Relaxed structures from a DFT study of one Co atom on free-standing pristine monolayer 1T-SnS2

They can include metastable forms and reference structures, such as a clean host or a free molecule. Learned potentials proposed many of the starting structures, and made any amorphous part.

A slab (CoS32Sn16, net moment 3 μB), relaxed in r2SCAN+rVV10:
49
Lattice="14.6204 0 0 -7.3102 12.6617 0 0 0 17" pbc="T T F"
S 8.235 8.798 6.894
S -4.413 12.221 6.9
S 6.252 12.228 6.889
S 8.206 2.633 7.125
S 11.864 2.649 7.108
S 0.912 2.66 7.108
S -0.91 5.808 7.114
S 2.743 5.809 7.139
S 6.381 5.806 7.145
S 10.051 5.789 7.11
S -2.73 8.962 7.11
S 0.918 8.97 7.136
S 4.543 8.956 7.127
S -0.914 12.13 7.147
S 2.731 12.125 7.138
S 4.561 2.644 7.151
Sn -6.397 11.082 7.721
Sn -0.923 1.614 8.551
Sn 2.722 1.595 8.604
Sn 6.388 1.581 8.603
Sn 10.042 1.583 8.585
Sn 8.217 4.745 8.588
Sn -2.738 4.753 8.581
Sn 0.911 4.76 8.594
Sn 4.558 4.753 8.619
Sn -4.55 7.895 8.557
Sn -0.907 7.909 8.593
Sn 2.733 7.911 8.612
Sn 6.378 7.918 8.603
Sn -2.741 11.062 8.6
Sn 0.91 11.071 8.614
Sn 4.557 11.066 8.594
S 11.906 0.534 10.02
S -0.923 3.708 10.041
S 10.049 3.693 10.043
S -2.737 6.846 10.041
S 8.246 6.881 10.027
S 6.4 10.041 10.047
S 4.543 0.51 10.052
S 8.22 0.532 10.062
S 0.843 0.619 10.089
S 2.734 3.701 10.071
S 6.397 3.691 10.066
S 0.911 6.859 10.068
S 4.554 6.852 10.079
S -4.496 9.915 10.111
S -0.913 10.019 10.066
S 2.725 10.017 10.075
Co -6.323 11.109 10.096

A slab (CoS32Sn16, net moment 3 μB), relaxed in r2SCAN+rVV10:
49
Lattice="14.6204 0 0 -7.3102 12.6617 0 0 0 17" pbc="T T F"
S 1 2.692 6.928
S 11.817 2.682 6.931
S 4.535 8.902 6.932
S 8.212 8.924 6.943
S 0.877 8.963 6.938
S 6.257 12.059 6.888
S -4.506 12.196 6.936
S 2.658 12.154 6.933
S 4.564 2.651 7.05
S 8.237 2.655 7.03
S -0.918 5.809 6.97
S 2.746 5.796 6.978
S 6.405 5.826 7.032
S 10.04 5.813 6.999
S -2.753 8.987 6.971
S -0.933 12.163 6.977
Sn -0.894 1.791 8.216
Sn -6.232 11.021 8.25
Sn 4.419 10.998 8.33
Sn 0.929 4.787 8.447
Sn -0.923 7.925 8.417
Sn 2.704 7.897 8.417
Sn -2.719 11.097 8.447
Sn 0.868 11.077 8.416
Sn 2.759 1.608 8.543
Sn 6.417 1.6 8.493
Sn 10.073 1.565 8.484
Sn -2.752 4.79 8.457
Sn 4.583 4.778 8.496
Sn 8.222 4.761 8.496
Sn -4.554 7.907 8.458
Sn 6.381 7.961 8.489
Co 6.622 12.306 9.298
S 4.625 0.518 9.945
S 8.248 0.512 9.926
S -0.918 3.704 9.869
S 10.077 3.698 9.93
S 2.746 3.768 9.946
S -2.729 6.878 9.923
S 0.886 6.864 9.905
S 4.556 6.909 9.928
S 8.227 6.895 9.933
S -4.58 10.032 9.877
S -0.937 10.02 9.904
S 2.657 9.989 9.86
S 11.789 0.347 9.966
S 6.411 3.714 9.963
S 6.197 10.059 9.975
S 1.125 0.604 10.112

A slab (CoS32Sn16, net moment 3 μB), relaxed in r2SCAN+rVV10:
49
Lattice="14.6204 0 0 -7.3102 12.6617 0 0 0 17" pbc="T T F"
S 1.065 2.702 6.895
S 11.724 2.702 6.895
S 6.394 11.941 6.904
S 4.582 2.633 7.112
S 8.207 2.633 7.113
S -0.916 5.821 7.132
S 2.732 5.804 7.146
S 6.395 5.809 7.13
S 10.056 5.804 7.147
S -2.741 8.952 7.144
S 0.909 8.952 7.144
S -4.554 12.113 7.115
S -0.916 12.115 7.12
S 2.723 12.113 7.115
S 4.56 8.959 7.154
S 8.229 8.959 7.154
Sn 13.705 1.569 7.725
Sn 2.768 1.563 8.557
Sn 6.394 1.564 8.586
Sn 10.021 1.563 8.557
Sn 4.569 4.743 8.591
Sn 8.22 4.743 8.592
Sn -2.734 4.751 8.602
Sn 0.902 4.751 8.603
Sn -4.564 7.909 8.622
Sn -0.916 7.909 8.618
Sn 2.732 7.909 8.622
Sn 6.394 7.909 8.608
Sn -6.381 11.076 8.608
Sn -2.733 11.063 8.6
Sn 0.902 11.063 8.6
Sn 4.549 11.076 8.608
S 4.582 0.518 10.046
S 8.207 0.518 10.046
S 10.058 3.65 10.027
S 2.731 3.65 10.027
S 6.394 3.682 10.048
S 1.035 0.52 10.104
S 11.754 0.519 10.105
Co 13.704 1.491 10.1
S -0.916 3.668 10.05
S 4.571 6.846 10.069
S 8.218 6.846 10.069
S -2.743 6.862 10.083
S 0.912 6.862 10.083
S -4.564 10.013 10.075
S -0.916 10.013 10.075
S 2.733 10.013 10.075
S 6.394 10.042 10.058

A slab (CoS32Sn16, net moment 3 μB), relaxed in r2SCAN+rVV10:
49
Lattice="14.6204 0 0 -7.3102 12.6617 0 0 0 17" pbc="T T F"
S 0.959 2.655 6.943
S 11.79 2.666 6.934
S -2.719 8.943 6.941
S 4.561 8.897 6.935
S 8.246 8.89 6.935
S -4.497 12.14 6.936
S 6.528 12.053 6.889
S 2.652 12.183 6.93
S 4.542 2.637 7.034
S 8.212 2.631 7.049
S -0.925 5.789 6.974
S 2.737 5.792 7.002
S 6.373 5.809 7.032
S 10.035 5.776 6.978
S 0.909 8.965 6.973
S -0.911 12.144 6.98
Sn -0.949 1.758 8.242
Sn 4.379 10.996 8.223
Sn -6.254 10.99 8.333
Sn 11.851 4.762 8.448
Sn -4.546 7.878 8.419
Sn -0.921 7.904 8.422
Sn -2.71 11.058 8.421
Sn 0.872 11.076 8.449
Sn 2.705 1.548 8.493
Sn 6.361 1.583 8.496
Sn 10.018 1.589 8.541
Sn 4.557 4.743 8.498
Sn 0.909 4.768 8.461
Sn 8.197 4.76 8.494
Sn 2.709 7.887 8.461
Sn 6.399 7.944 8.487
Co 6.138 12.253 9.301
S 4.53 0.495 9.93
S 8.156 0.498 9.947
S -0.919 3.681 9.876
S 2.705 3.68 9.936
S 10.03 3.748 9.945
S -2.729 6.842 9.907
S 0.888 6.862 9.927
S 4.55 6.88 9.933
S 8.223 6.89 9.927
S -4.498 9.971 9.863
S -0.906 10 9.908
S 2.733 10.018 9.873
S 0.981 0.339 9.977
S 6.369 3.698 9.964
S 6.594 10.038 9.97
S 11.699 0.667 10.111

A slab (CoS32Sn16, net moment 3 μB), relaxed in r2SCAN+rVV10:
49
Lattice="14.6204 0 0 -7.3102 12.6617 0 0 0 17" pbc="T T F"
S 11.816 2.857 6.887
S -0.857 5.845 7.049
S -2.736 8.993 7.035
S 2.866 11.985 7.017
S 6.286 11.966 7.028
S 0.922 2.644 7.123
S 8.237 2.633 7.125
S 4.578 2.661 7.071
S 2.756 5.785 7.087
S 6.403 5.783 7.091
S 10.013 5.848 7.054
S 4.577 8.884 7.132
S 0.958 8.985 7.065
S 8.198 8.983 7.071
S -4.58 12.161 7.065
S -0.887 12.157 7.062
Co 11.911 0.807 7.699
Sn 2.78 1.598 8.536
Sn 6.381 1.595 8.539
Sn -2.732 4.778 8.454
Sn 0.936 4.783 8.546
Sn -4.567 7.941 8.507
Sn -0.9 7.943 8.5
Sn -2.732 11.086 8.501
Sn 0.96 11.092 8.503
Sn 8.195 11.091 8.512
Sn 4.58 4.749 8.574
Sn 8.226 4.777 8.551
Sn 2.741 7.876 8.573
Sn 6.415 7.877 8.577
Sn 4.569 10.912 8.664
Sn -0.746 1.706 8.774
Sn 9.919 1.696 8.756
S -2.73 6.864 9.949
S 4.579 0.526 9.997
S 2.745 3.695 10.022
S 6.412 3.696 10.025
S 0.902 6.861 10.015
S 8.254 6.859 10.02
S -4.565 10.048 9.967
S -0.901 10.046 9.963
S 11.881 0.372 10.113
S 0.979 0.501 10.063
S 8.186 0.496 10.055
S -0.914 3.797 10.064
S 10.072 3.782 10.065
S 4.578 6.828 10.053
S 2.696 9.964 10.059
S 6.45 9.966 10.061

A slab (CoS32Sn16, net moment 1 μB), relaxed in r2SCAN+rVV10:
49
Lattice="14.6204 0 0 -7.3102 12.6617 0 0 0 17" pbc="T T F"
S 6.394 12.135 6.423
S 0.922 2.657 6.499
S 4.599 2.658 6.508
S 8.19 2.658 6.509
S 11.867 2.657 6.5
S -0.916 5.787 6.523
S 2.742 5.803 6.532
S 6.394 5.766 6.508
S 10.047 5.803 6.532
S -2.758 8.979 6.523
S 0.927 8.978 6.524
S 4.556 8.952 6.5
S 8.233 8.952 6.499
S -4.55 12.135 6.499
S -0.916 12.139 6.532
S 2.719 12.135 6.5
Sn -0.916 1.598 7.879
Sn -6.386 11.072 7.878
Sn 4.553 11.072 7.88
Sn 2.794 1.615 7.952
Sn 6.394 1.579 7.997
Sn 9.995 1.616 7.953
Sn -2.739 4.757 7.996
Sn 0.908 4.757 7.995
Sn 4.562 4.751 7.997
Sn 8.226 4.752 7.997
Sn -4.563 7.915 7.995
Sn -0.916 7.915 7.99
Sn 2.732 7.914 7.996
Sn 6.395 7.851 7.951
Sn -2.739 11.074 7.996
Sn 0.907 11.073 7.997
S -0.915 3.677 9.433
S -4.586 10.033 9.432
S 2.753 10.033 9.433
S 0.79 0.458 9.462
S 4.58 0.522 9.461
S 8.209 0.522 9.462
S 11.999 0.458 9.463
S 2.739 3.708 9.461
S 6.394 3.694 9.454
S 10.049 3.709 9.462
S -2.757 6.852 9.462
S 0.925 6.851 9.462
S 4.554 6.852 9.461
S 8.235 6.852 9.461
S -0.916 10.04 9.463
S 6.394 10.166 9.462
Co 6.396 12.135 10.577

A slab (CoS32Sn16, net moment 1 μB), relaxed in r2SCAN+rVV10:
49
Lattice="14.6204 0 0 -7.3102 12.6617 0 0 0 17" pbc="T T F"
S 1.075 2.671 6.891
S 11.734 2.68 6.876
S 6.412 11.917 6.892
S 4.576 2.6 7.12
S 8.209 2.597 7.108
S -0.916 5.79 7.104
S 2.732 5.772 7.143
S 6.383 5.77 7.118
S 10.044 5.776 7.108
S -2.738 8.928 7.115
S 0.915 8.928 7.131
S 4.556 8.932 7.143
S 8.225 8.922 7.12
S -4.561 12.089 7.107
S -0.912 12.091 7.116
S 2.716 12.08 7.105
Sn 13.707 1.542 7.715
Sn 2.758 1.53 8.573
Sn 6.395 1.535 8.587
Sn 10.028 1.531 8.554
Sn 0.896 4.719 8.597
Sn 4.564 4.71 8.59
Sn 8.218 4.711 8.574
Sn 11.877 4.733 8.554
Sn -0.915 7.882 8.591
Sn 2.732 7.878 8.614
Sn 6.392 7.876 8.589
Sn 10.057 7.878 8.586
Sn -2.732 11.033 8.584
Sn 0.906 11.035 8.593
Sn 4.55 11.048 8.598
Sn 8.242 11.031 8.575
S 4.577 0.488 10.044
S 8.209 0.482 10.047
S 11.827 0.519 10.048
S 2.727 3.623 10.035
S 10.072 3.641 10.003
S -0.967 3.68 10.047
S 6.396 3.654 10.044
S -2.745 6.833 10.045
S 8.223 6.817 10.043
S -4.565 9.975 10.044
S 6.415 10.009 10.035
S 1.04 0.415 10.124
Co -0.858 1.51 10.091
S 0.908 6.829 10.068
S 4.571 6.817 10.061
S -0.914 9.982 10.058
S 2.729 9.981 10.069
